Relaxed structures from a DFT study of these cases:
- N on O's site with added F near the interface of amorphous Al2O3 on amorphous InGaZnO4
- N on O's site near the interface of amorphous Al2O3 on amorphous InGaZnO4

They can include metastable forms and reference structures, such as a clean host or a free molecule. Learned potentials proposed many of the starting structures, and made any amorphous part.

A periodic cell (Al52Ga20In20NO157Zn20, charge +2, net moment 1 μB), relaxed in r2SCAN:
270
Lattice="11 0 0 0 11 0 0 0 25.6374" pbc="T T T"
O 7.563 9.494 0.24
Ga 8.283 3.772 0.331
O 0.269 9.931 0.254
In 2.567 3.964 0.51
Zn 6.947 0.272 0.695
Zn 3.542 0.559 0.698
O 5.685 7.193 0.651
Ga 5.682 5.314 1.088
O 8.957 5.348 1.115
In 3.566 7.526 1.088
In 9.402 9.103 1.062
O 5.851 3.253 1.186
In 10.941 6.159 1.196
O 1.384 7.735 1.155
O 3.829 5.398 1.344
O 9.074 2.679 1.622
O 3.334 9.833 1.613
O 3.083 2.221 1.665
Zn 10.977 2.91 1.651
O 0.411 0.988 1.757
Zn 1.456 9.662 1.851
O 0.921 4.48 2.214
O 5.824 0.309 2.373
O 8.781 10.631 2.46
Ga 5.784 2.144 2.582
O 9.63 7.569 2.559
O 6.382 5.578 2.883
Zn 8.436 5.838 2.966
Ga 10.353 0.33 3.088
O 4.283 7.719 3.102
Ga 2.833 2.045 3.457
Zn 8.842 2.907 3.516
O 0.387 9.756 3.51
In 4.267 9.9 3.499
O 1.018 6.73 3.743
O 7.141 2.132 3.843
O 4.585 2.717 3.905
Zn 4.968 4.721 3.971
Ga 1.326 4.887 3.996
Ga 10.719 8.018 3.992
In 7.356 10.938 4.111
O 2.921 0.39 4.2
O 9.342 4.573 4.285
Zn 2.84 7.152 4.257
In 6.01 7.341 4.305
O 1.65 3.024 4.427
O 10.104 1.5 4.49
O 6.01 9.405 4.489
O 3.195 5.226 4.588
O 7.913 6.92 5.004
Zn 1.594 10.221 5.027
O 2.934 8.85 5.147
Ga 5.721 2.442 5.491
O 8.755 10.073 5.451
O 6.142 4.261 5.569
Zn 0.11 2.991 5.693
O 10.659 8.176 5.807
O 6.585 0.91 5.935
O 0.843 4.916 5.927
In 8.239 5.02 5.964
O 5.065 6.841 6.165
In 9.752 0.557 6.449
In 2.804 4.071 6.382
O 4.138 2.341 6.602
In 8.639 8.264 6.569
Zn 0.261 6.543 6.718
O 0.831 10.788 6.738
In 3.843 8.284 6.941
Zn 2.725 0.936 7.084
O 9.751 2.61 7.067
O 1.523 2.569 7.249
O 4.129 10.389 7.323
Zn 5.633 5.384 7.381
O 9.381 6.336 7.382
O 1.727 7.664 7.616
In 6.327 10.835 7.646
O 7.433 4.439 7.825
O 7.009 8.834 7.779
Ga 0.789 9.279 7.832
O 8.419 0.417 8.119
O 3.974 4.516 8.091
In 8.093 2.559 8.491
Ga 4.401 2.688 8.541
O 6.07 1.857 8.635
O 10.09 9.09 8.592
In 0.311 3.032 8.855
Zn 8.572 5.523 9.008
O 4.126 8.3 9.094
O 3.296 1.161 9.153
Ga 3.839 10.225 9.207
O 5.882 6.112 9.296
O 1.912 9.748 9.322
O 9.516 3.846 9.644
Zn 2.228 7.601 9.584
In 6.263 8.153 9.602
O 10.894 1.184 9.705
O 5.658 10.359 9.834
In 9.319 10.916 9.943
Zn 1.59 0.465 10.117
Ga 9.927 7.931 10.066
O 8.272 7.092 10.175
O 1.787 3.779 10.253
Ga 4.622 5.229 10.27
O 0.414 6.916 10.286
O 4.571 3.372 10.367
O 8.049 1.541 10.549
Zn 6.111 1.261 10.553
O 3.085 6.286 10.826
Ga 3.047 2.785 11.293
O 9.753 9.372 11.274
In 1.017 5.324 11.464
In 9.222 2.852 11.648
O 2.126 1.273 11.742
Zn 7.388 6.317 11.844
O 3.306 9.246 11.846
Ga 4.177 7.484 11.917
O 5.86 8.395 11.915
O 5.352 5.823 12.022
O 4.986 1.135 12.083
O 10.902 3.764 12.302
O 8.208 4.644 12.308
Zn 4.988 10.252 12.281
O 10.071 1.127 12.804
O 3.666 3.433 12.978
Ga 0.898 1.196 13.08
Ga 9.754 8.884 13.052
O 8.245 7.739 13.163
Ga 2.206 9.116 13.32
Zn 3.986 5.246 13.446
O 0.524 8.171 13.354
O 7.621 1.916 13.505
Ga 5.012 2.255 13.515
O 3.349 7.182 13.528
O 0.993 5.492 13.625
Ga 6.642 8.422 13.743
N 6.789 2.937 13.833
Al 7.994 4.353 13.997
O 6.135 10.157 13.985
O 1.433 10.689 13.975
Al 0.163 3.973 14.083
O 1.096 2.507 14.299
O 9.5 9.904 14.54
Al 0.683 6.898 14.606
In 9.273 1.028 14.782
O 9.469 3.776 14.766
O 7.403 5.665 14.983
O 3.081 9.186 15.037
O 5.723 7.639 15.249
O 5.055 1.492 15.274
O 4.142 5.673 15.4
Al 3.651 7.51 15.368
Al 6.047 0.008 15.528
O 10.172 7.147 15.49
Al 1.953 10.391 15.717
O 1.972 6.78 15.764
O 3.038 3.424 15.897
Al 5.823 5.788 15.908
O 0.63 4.266 16.029
Al 9.876 8.917 15.962
O 7.695 0.372 16.109
Al 1.397 2.496 16.082
Al 2.403 5.054 16.141
Al 8.591 6.515 16.105
O 2.236 0.982 16.327
O 10.524 1.866 16.378
O 8.236 8.287 16.362
O 0.455 9.604 16.399
Al 4.541 2.769 16.477
Al 9.812 3.543 16.659
O 5.781 4.096 16.683
O 5.493 9.813 16.742
Al 6.552 8.334 16.919
O 8.887 5.091 17.118
O 8.085 2.744 17.203
O 6.71 6.461 17.339
O 3.963 7.662 17.302
Al 7.295 4.232 17.614
Al 7.862 1.092 17.741
O 2.705 10.117 17.655
O 2.494 5.215 17.895
Al 4.201 9.32 17.86
O 4.28 1.942 17.974
O 1.5 2.583 18.06
Al 0.956 9.553 18.134
Al 2.6 1.038 18.176
Al 2.745 6.877 18.379
O 10.275 3.486 18.49
O 1.369 7.915 18.587
O 6.465 0.52 18.652
O 9.315 0.763 18.698
Al 10.864 1.779 18.695
Al 1.141 4.295 18.7
O 6.753 8.549 18.694
O 10.207 9.077 18.653
O 0.879 0.211 18.834
O 0.08 5.718 18.89
Al 7.196 6.819 19.133
O 7.461 4.704 19.302
Al 9.43 5.019 19.253
O 8.927 6.81 19.304
Al 10.687 7.413 19.309
Al 5.102 1.495 19.513
O 4.543 9.333 19.637
Al 9.46 10.294 19.691
Al 6.368 9.976 19.827
O 3.317 0.85 19.901
O 3.464 6.731 19.982
O 5.95 6.383 20.315
O 1.863 4.244 20.382
O 0.434 1.926 20.462
O 5.984 2.792 20.468
O 7.975 10.203 20.543
Al 0.969 0.204 20.743
Al 6.144 4.617 20.794
Al 4.847 7.751 20.772
O 2.027 9.741 20.845
O 5.552 0.341 20.9
O 9.762 4.697 20.971
O 0.089 7.45 21.033
Al 3.731 10.426 20.986
Al 2.945 5.472 21.099
O 10.425 10.409 21.114
Al 1.285 2.994 21.52
O 6.213 8.763 21.452
O 4.38 4.568 21.64
Al 6.595 1.653 21.846
Al 1.639 8.175 21.799
Al 0.055 5.772 21.861
O 3.615 8.302 22.011
O 1.833 6.296 22.191
Al 7.581 9.619 22.168
O 8.256 2.348 22.275
O 7.175 4.87 22.301
Al 8.851 4.2 22.422
O 1.005 0.489 22.547
O 2.693 2.466 22.517
O 0.443 3.995 22.67
O 3.856 10.938 22.782
Al 4.143 3.378 22.936
Al 10.597 10.262 22.9
O 6.969 0.105 23.027
O 9.055 9.087 23.013
O 5.604 2.401 23.145
O 9.772 5.939 23.12
Al 2.47 0.869 23.333
O 0.756 8.874 23.292
O 5.013 6.462 23.556
Al 4.135 7.933 23.644
Al 6.564 5.777 23.712
Al 9.269 7.47 23.787
Al 5.336 10.847 23.773
Al 8.704 1.741 23.899
O 9.999 0.55 24.206
O 9.305 3.555 24.227
O 7.566 7.18 24.203
O 5.354 9.137 24.263
Al 0.087 3.96 24.363
O 4.056 3.498 24.701
O 2.819 8.059 24.777
O 2.141 0.551 24.99
Al 5.71 2.663 25.036
Al 1.035 8.408 25.031
O 6.683 4.624 25.098
O 7.496 1.967 25.201
O 0.985 5.173 25.246
Al 6.551 8.238 25.217
O 5.189 0.83 25.257
O 10.261 7.676 25.25
O 0.583 2.598 25.364
Al 0.438 0.764 25.524

A periodic cell (Al52Ga20In20NO157Zn20, charge +3), relaxed in r2SCAN:
270
Lattice="11 0 0 0 11 0 0 0 25.6374" pbc="T T T"
O 7.566 9.491 0.242
Ga 8.292 3.767 0.318
O 0.271 9.927 0.258
In 2.581 3.961 0.501
O 5.677 7.192 0.636
Zn 6.955 0.268 0.709
Zn 3.549 0.547 0.687
Ga 5.691 5.315 1.074
O 8.958 5.348 1.098
In 3.568 7.522 1.096
In 9.403 9.102 1.062
O 5.863 3.256 1.18
In 10.939 6.158 1.173
O 1.389 7.729 1.159
O 3.838 5.388 1.362
O 9.084 2.682 1.62
Zn 10.987 2.919 1.645
O 3.317 9.844 1.636
O 3.097 2.214 1.662
O 0.413 0.992 1.758
Zn 1.441 9.652 1.861
O 0.915 4.501 2.21
O 5.807 0.312 2.384
O 8.756 10.64 2.46
Ga 5.747 2.148 2.572
O 9.618 7.571 2.563
O 6.379 5.6 2.876
Zn 8.426 5.847 2.938
Ga 10.329 0.347 3.073
O 4.264 7.733 3.118
Ga 2.816 2.05 3.451
Zn 8.807 2.924 3.498
O 0.357 9.767 3.514
In 4.238 9.92 3.52
O 7.108 2.15 3.841
O 0.998 6.751 3.785
O 4.563 2.738 3.901
Zn 4.934 4.747 3.929
Ga 1.312 4.907 3.992
Ga 10.688 8.031 4.008
In 7.327 10.955 4.114
O 2.905 0.419 4.255
O 9.319 4.584 4.278
Zn 2.822 7.174 4.281
In 5.993 7.365 4.306
O 1.63 3.043 4.401
O 10.07 1.507 4.487
O 5.973 9.435 4.529
O 3.176 5.244 4.6
O 7.89 6.957 5.016
Zn 1.55 10.237 5.03
O 2.904 8.877 5.17
Ga 5.725 2.477 5.468
O 6.112 4.305 5.548
O 8.707 10.079 5.467
Zn 0.079 2.984 5.638
O 10.634 8.203 5.832
O 0.816 4.908 5.94
In 8.205 5.047 5.941
O 6.614 0.969 5.97
O 5.048 6.881 6.174
In 9.708 0.564 6.441
In 2.782 4.074 6.375
O 4.141 2.364 6.596
In 8.599 8.281 6.588
Zn 0.233 6.545 6.705
O 0.775 10.793 6.746
Zn 2.728 0.934 7.029
In 3.818 8.311 6.956
O 9.74 2.611 7.07
O 1.508 2.535 7.19
Zn 5.605 5.398 7.348
O 9.345 6.354 7.37
O 4.121 10.422 7.36
O 1.695 7.664 7.63
In 6.291 10.874 7.659
O 7.4 4.442 7.803
O 6.989 8.893 7.832
Ga 0.736 9.265 7.812
O 3.959 4.525 8.108
O 8.394 0.453 8.151
In 8.045 2.576 8.488
Ga 4.362 2.681 8.525
O 10.055 9.117 8.632
O 6.032 1.857 8.674
In 0.251 3.046 8.743
Zn 8.52 5.559 8.981
O 4.091 8.326 9.103
O 3.219 1.196 9.155
Ga 3.785 10.255 9.244
O 5.866 6.121 9.273
O 1.862 9.775 9.31
O 9.488 3.887 9.594
Zn 2.198 7.615 9.593
In 6.221 8.162 9.615
O 10.765 1.319 9.88
O 5.565 10.399 9.965
In 9.242 10.924 9.974
Zn 1.469 0.483 10.054
O 1.695 3.848 10.111
Ga 9.907 7.958 10.11
Ga 4.58 5.206 10.193
O 8.255 7.106 10.176
O 0.399 6.952 10.338
O 4.502 3.343 10.371
Zn 6.018 1.379 10.619
O 7.987 1.577 10.63
O 3.074 6.269 10.808
Ga 2.869 2.819 11.157
O 9.746 9.406 11.325
In 9.375 2.854 11.51
In 1.019 5.336 11.472
O 2.055 1.26 11.694
Zn 7.374 6.28 11.8
O 3.318 9.206 11.838
Ga 4.172 7.443 11.907
O 5.874 8.318 11.901
O 5.371 5.744 11.965
O 4.976 1.139 12.208
Zn 5.038 10.227 12.182
O 0.066 3.627 12.299
O 8.361 4.65 12.271
O 9.962 1.172 12.934
O 3.326 3.479 12.882
Ga 0.851 1.187 13.054
Ga 9.773 8.858 13.101
O 8.283 7.702 13.154
Ga 2.214 9.104 13.306
Zn 4.069 5.187 13.424
O 0.54 8.165 13.394
O 3.379 7.113 13.518
Ga 4.494 2.189 13.589
O 0.852 5.512 13.614
Ga 6.679 8.391 13.719
O 6.972 3.131 13.858
O 6.212 10.14 13.926
N 5.836 3.616 13.999
Al 8.257 4.468 13.967
O 1.457 10.694 13.954
Al 0.259 3.911 14.097
O 1.114 2.408 14.354
O 9.555 9.836 14.629
Al 0.681 6.892 14.652
O 9.563 3.668 14.776
In 9.471 0.906 14.947
O 7.548 5.661 14.987
O 3.116 9.157 15.003
O 5.772 7.582 15.206
O 5.039 1.438 15.266
Al 3.686 7.472 15.349
O 4.178 5.648 15.412
Al 6.075 10.971 15.472
O 10.216 7.132 15.607
Al 2.015 10.375 15.7
O 3.119 3.385 15.846
Al 5.895 5.706 15.809
O 2.013 6.742 15.751
O 0.713 4.223 16.023
O 7.708 0.435 16.053
Al 1.475 2.467 16.12
Al 2.485 5.03 16.138
Al 9.93 8.882 16.099
Al 8.616 6.519 16.21
O 2.319 0.955 16.328
O 8.252 8.291 16.399
O 0.531 9.608 16.396
O 10.613 1.829 16.485
Al 4.597 2.728 16.499
Al 9.874 3.517 16.692
O 5.846 4.04 16.656
O 5.538 9.781 16.695
Al 6.555 8.278 16.893
O 8.953 5.048 17.136
O 8.144 2.724 17.222
O 6.777 6.394 17.288
O 4.016 7.644 17.288
Al 7.343 4.215 17.616
Al 7.874 1.073 17.742
O 2.775 10.097 17.658
O 2.557 5.182 17.892
Al 4.27 9.297 17.859
O 4.327 1.928 17.994
O 1.577 2.563 18.059
Al 1.04 9.534 18.126
Al 2.658 1.005 18.191
Al 2.803 6.852 18.374
O 10.341 3.462 18.503
O 6.485 0.475 18.635
O 1.418 7.889 18.568
O 10.239 9.047 18.558
O 9.344 0.714 18.664
Al 10.905 1.742 18.665
Al 1.197 4.27 18.707
O 6.728 8.488 18.673
O 0.925 0.187 18.818
O 0.13 5.694 18.873
Al 7.22 6.772 19.123
Al 9.475 5 19.239
O 8.963 6.796 19.239
O 7.492 4.696 19.298
Al 10.734 7.386 19.274
Al 5.139 1.462 19.531
O 4.571 9.31 19.641
Al 9.493 10.244 19.653
Al 6.391 9.93 19.826
O 3.361 0.817 19.91
O 3.496 6.71 19.988
O 5.976 6.354 20.312
O 0.464 1.901 20.441
O 1.893 4.223 20.387
O 6.02 2.77 20.465
O 8.012 10.134 20.509
Al 0.993 0.182 20.731
Al 6.165 4.593 20.801
Al 4.878 7.722 20.782
O 2.043 9.717 20.822
O 5.605 0.314 20.901
O 9.779 4.701 20.961
O 0.108 7.44 21.003
Al 3.751 10.379 20.996
Al 2.97 5.454 21.106
O 10.453 10.37 21.08
O 6.242 8.737 21.45
Al 1.296 2.972 21.515
O 4.403 4.543 21.64
Al 6.627 1.637 21.848
Al 1.653 8.163 21.787
Al 0.071 5.768 21.852
O 3.636 8.314 22.002
O 1.848 6.29 22.181
Al 7.608 9.603 22.157
O 8.283 2.34 22.27
O 7.196 4.856 22.301
Al 8.876 4.193 22.418
O 1.02 0.466 22.53
O 2.701 2.449 22.519
O 0.446 3.979 22.658
O 3.877 10.931 22.777
Al 4.157 3.351 22.933
Al 10.613 10.246 22.882
O 7.006 0.092 23.023
O 9.08 9.076 23.004
O 5.618 2.372 23.142
O 9.791 5.936 23.112
Al 2.481 0.849 23.326
O 0.772 8.86 23.283
O 5.029 6.47 23.521
Al 4.148 7.939 23.642
Al 6.575 5.776 23.7
Al 9.282 7.461 23.785
Al 5.362 10.851 23.767
Al 8.721 1.729 23.896
O 10.02 0.542 24.195
O 9.321 3.549 24.226
O 7.578 7.177 24.2
O 5.369 9.139 24.255
Al 0.104 3.95 24.356
O 4.073 3.49 24.696
O 2.833 8.058 24.781
O 2.147 0.535 24.983
Al 5.725 2.657 25.034
Al 1.047 8.407 25.029
O 6.687 4.623 25.088
O 7.511 1.963 25.198
O 1.002 5.166 25.235
O 10.271 7.673 25.249
Al 6.56 8.236 25.21
O 5.206 0.823 25.261
O 0.6 2.593 25.365
Al 0.447 0.759 25.52

A periodic cell (Al52Ga20In20NO157Zn20, charge +1), relaxed in r2SCAN:
270
Lattice="11 0 0 0 11 0 0 0 25.6374" pbc="T T T"
O 7.571 9.485 0.218
O 0.273 9.915 0.241
Ga 8.302 3.75 0.311
In 2.575 3.943 0.497
Zn 6.943 0.255 0.681
Zn 3.548 0.534 0.667
O 5.701 7.196 0.672
In 9.405 9.089 1.048
Ga 5.691 5.303 1.071
O 8.97 5.327 1.096
In 3.571 7.511 1.086
O 1.386 7.719 1.145
O 5.839 3.225 1.171
In 10.948 6.141 1.169
O 3.837 5.382 1.327
O 3.082 2.19 1.647
O 9.082 2.659 1.609
Zn 10.987 2.891 1.641
O 3.328 9.823 1.611
O 0.406 0.965 1.743
Zn 1.451 9.644 1.847
O 0.926 4.472 2.187
O 5.814 0.283 2.356
O 9.629 7.548 2.535
O 8.776 10.605 2.458
Ga 5.77 2.117 2.567
O 6.38 5.557 2.864
Zn 8.434 5.82 2.941
Ga 10.349 0.308 3.079
O 4.268 7.702 3.101
Ga 2.824 2.017 3.441
Zn 8.831 2.883 3.501
O 0.379 9.733 3.503
In 4.242 9.885 3.505
O 1.019 6.71 3.732
O 7.133 2.102 3.824
O 4.575 2.685 3.892
Zn 4.956 4.698 3.949
Ga 1.315 4.868 3.983
Ga 10.709 7.987 3.977
In 7.346 10.923 4.113
O 2.89 0.37 4.212
O 9.344 4.553 4.253
Zn 2.84 7.121 4.273
In 6.007 7.325 4.281
O 1.614 3.004 4.364
O 10.081 1.467 4.487
O 5.993 9.395 4.485
O 3.183 5.191 4.579
O 7.907 6.905 4.978
O 2.917 8.832 5.141
Zn 1.56 10.189 5.051
Ga 5.72 2.436 5.488
O 6.146 4.253 5.519
O 8.726 10.053 5.465
Zn 0.115 2.934 5.653
O 10.631 8.137 5.784
O 0.834 4.896 5.925
In 8.247 5.002 5.936
O 6.614 0.922 5.958
O 5.047 6.83 6.127
In 2.788 4.054 6.394
In 9.726 0.532 6.463
O 4.151 2.347 6.592
In 8.625 8.233 6.565
Zn 0.26 6.535 6.729
O 0.775 10.745 6.748
In 3.849 8.286 6.93
Zn 2.76 0.924 7.047
O 9.738 2.601 7.048
O 1.504 2.502 7.166
Zn 5.63 5.376 7.342
O 4.142 10.395 7.298
O 9.363 6.315 7.368
O 1.705 7.676 7.632
In 6.332 10.822 7.659
O 7.415 4.417 7.769
O 7.024 8.821 7.797
Ga 0.779 9.287 7.906
O 3.99 4.508 8.07
O 8.42 0.418 8.158
In 8.064 2.554 8.49
Ga 4.378 2.693 8.565
O 6.053 1.875 8.658
O 10.102 9.082 8.694
In 0.238 3.05 8.752
Zn 8.486 5.55 8.992
O 4.165 8.318 9.034
O 3.291 1.157 9.093
O 5.945 6.09 9.249
Ga 3.845 10.219 9.203
O 1.928 9.785 9.344
O 9.43 3.851 9.6
Zn 2.241 7.594 9.59
In 6.279 8.133 9.631
O 10.87 1.236 9.767
O 5.664 10.372 9.832
O 1.628 3.95 9.993
In 9.321 10.911 9.999
Zn 1.615 0.541 10.089
O 8.312 7.075 10.229
Ga 9.974 7.929 10.2
Ga 4.672 5.244 10.266
O 4.474 3.384 10.406
O 0.481 6.956 10.431
Zn 6.098 1.271 10.548
O 8.039 1.535 10.612
O 3.21 6.37 10.732
Ga 2.78 3.054 11.188
O 9.738 9.395 11.374
In 9.31 2.893 11.56
In 1.148 5.353 11.637
O 2.138 1.417 11.698
O 3.366 9.252 11.801
Zn 7.503 6.27 11.918
Ga 4.224 7.439 11.947
O 5.915 8.375 11.925
O 5.456 5.825 11.984
O 5.082 1.078 12.138
O 0.061 3.561 12.285
Zn 5.048 10.178 12.279
O 8.242 4.542 12.383
O 2.758 4.264 12.564
O 9.957 1.129 12.884
Ga 0.856 1.26 12.992
O 8.318 7.704 13.225
Ga 9.785 8.92 13.177
Ga 2.259 9.048 13.288
Zn 4.306 4.976 13.414
O 0.528 8.217 13.445
O 3.299 7.246 13.499
O 0.37 5.59 13.648
Ga 5.171 1.924 13.675
Ga 6.705 8.37 13.781
O 1.485 10.718 13.826
O 6.281 10.134 13.992
O 6.77 2.952 14.147
Al 0.105 3.913 14.092
Al 7.976 4.218 14.061
O 0.975 2.403 14.382
N 5.345 3.622 14.415
Al 0.558 6.935 14.696
O 9.549 9.884 14.709
O 9.43 3.522 14.806
In 9.501 0.98 14.937
O 7.472 5.588 15.026
O 3.114 9.213 15.034
O 5.739 7.574 15.219
Al 3.637 7.494 15.325
O 5.067 1.217 15.375
O 4.109 5.711 15.442
Al 1.963 10.446 15.562
Al 6.175 10.882 15.59
O 1.948 6.755 15.707
O 10.182 7.207 15.746
O 3.038 3.408 15.851
Al 5.819 5.647 15.863
O 0.616 4.235 16.028
O 7.791 0.418 16.122
Al 1.442 2.506 16.113
Al 2.455 5.057 16.105
Al 8.564 6.531 16.178
Al 9.881 8.948 16.244
O 2.255 0.972 16.293
Al 4.662 2.822 16.286
O 8.169 8.312 16.363
O 0.552 9.658 16.354
O 10.588 1.836 16.573
Al 9.841 3.536 16.712
O 5.556 9.736 16.769
O 5.771 4.139 16.913
Al 6.513 8.228 16.934
O 8.938 5.09 17.169
O 8.12 2.777 17.291
O 6.762 6.418 17.329
O 3.959 7.679 17.297
Al 7.322 4.268 17.684
O 2.798 10.192 17.727
Al 7.89 1.12 17.761
O 4.36 1.983 17.86
O 2.5 5.222 17.866
Al 4.238 9.318 17.865
Al 2.729 1.085 18.099
O 1.576 2.577 18.064
Al 1.079 9.607 18.054
Al 2.75 6.88 18.354
O 10.166 9.079 18.409
O 10.352 3.504 18.524
O 6.491 0.5 18.625
Al 10.907 1.76 18.634
O 1.393 7.966 18.563
O 9.325 0.771 18.721
Al 1.176 4.29 18.683
O 6.731 8.493 18.718
O 0.863 0.18 18.839
O 0.137 5.743 18.885
Al 9.485 5.049 19.229
Al 7.226 6.794 19.158
Al 10.727 7.436 19.242
O 8.971 6.849 19.283
Al 5.151 1.545 19.424
O 7.515 4.767 19.36
Al 9.498 10.261 19.613
O 4.571 9.351 19.652
O 3.393 0.927 19.844
Al 6.394 9.968 19.803
O 3.469 6.737 19.958
O 5.96 6.394 20.346
O 0.455 1.907 20.442
O 6.02 2.82 20.433
O 1.889 4.238 20.369
O 8.02 10.141 20.495
Al 0.973 0.188 20.709
Al 6.165 4.633 20.802
Al 4.853 7.771 20.759
O 5.598 0.375 20.865
O 2.107 9.784 20.853
Al 3.787 10.524 20.924
O 9.788 4.728 20.952
O 0.129 7.492 20.976
Al 2.959 5.477 21.08
O 10.463 10.317 21.051
Al 1.293 2.988 21.49
O 6.21 8.784 21.474
O 4.39 4.574 21.647
Al 6.609 1.673 21.81
Al 0.065 5.801 21.819
Al 1.685 8.185 21.772
O 3.615 8.217 22.023
Al 7.607 9.619 22.137
O 8.277 2.349 22.248
O 1.824 6.283 22.166
O 7.203 4.864 22.309
Al 8.889 4.201 22.4
O 0.99 0.468 22.524
O 2.694 2.446 22.501
O 0.43 3.967 22.646
O 3.883 10.943 22.745
Al 4.143 3.363 22.919
Al 10.611 10.232 22.86
O 7.003 0.108 23.005
O 9.071 9.077 22.994
O 5.618 2.403 23.122
O 9.795 5.951 23.094
Al 2.467 0.839 23.299
O 0.776 8.858 23.274
O 5.033 6.436 23.629
Al 4.147 7.904 23.65
Al 6.588 5.76 23.719
Al 5.361 10.831 23.737
Al 9.28 7.465 23.774
Al 8.703 1.718 23.869
O 10.001 0.53 24.183
O 9.316 3.545 24.215
O 7.584 7.168 24.206
Al 0.103 3.934 24.341
O 5.359 9.127 24.254
O 4.06 3.473 24.686
O 2.83 8.05 24.781
O 2.145 0.523 24.96
Al 5.715 2.645 25.02
Al 1.046 8.397 25.016
O 6.698 4.608 25.104
O 5.199 0.811 25.228
O 7.504 1.954 25.182
O 0.999 5.15 25.222
O 10.271 7.665 25.236
Al 6.554 8.224 25.207
O 0.591 2.575 25.352
Al 0.44 0.743 25.5
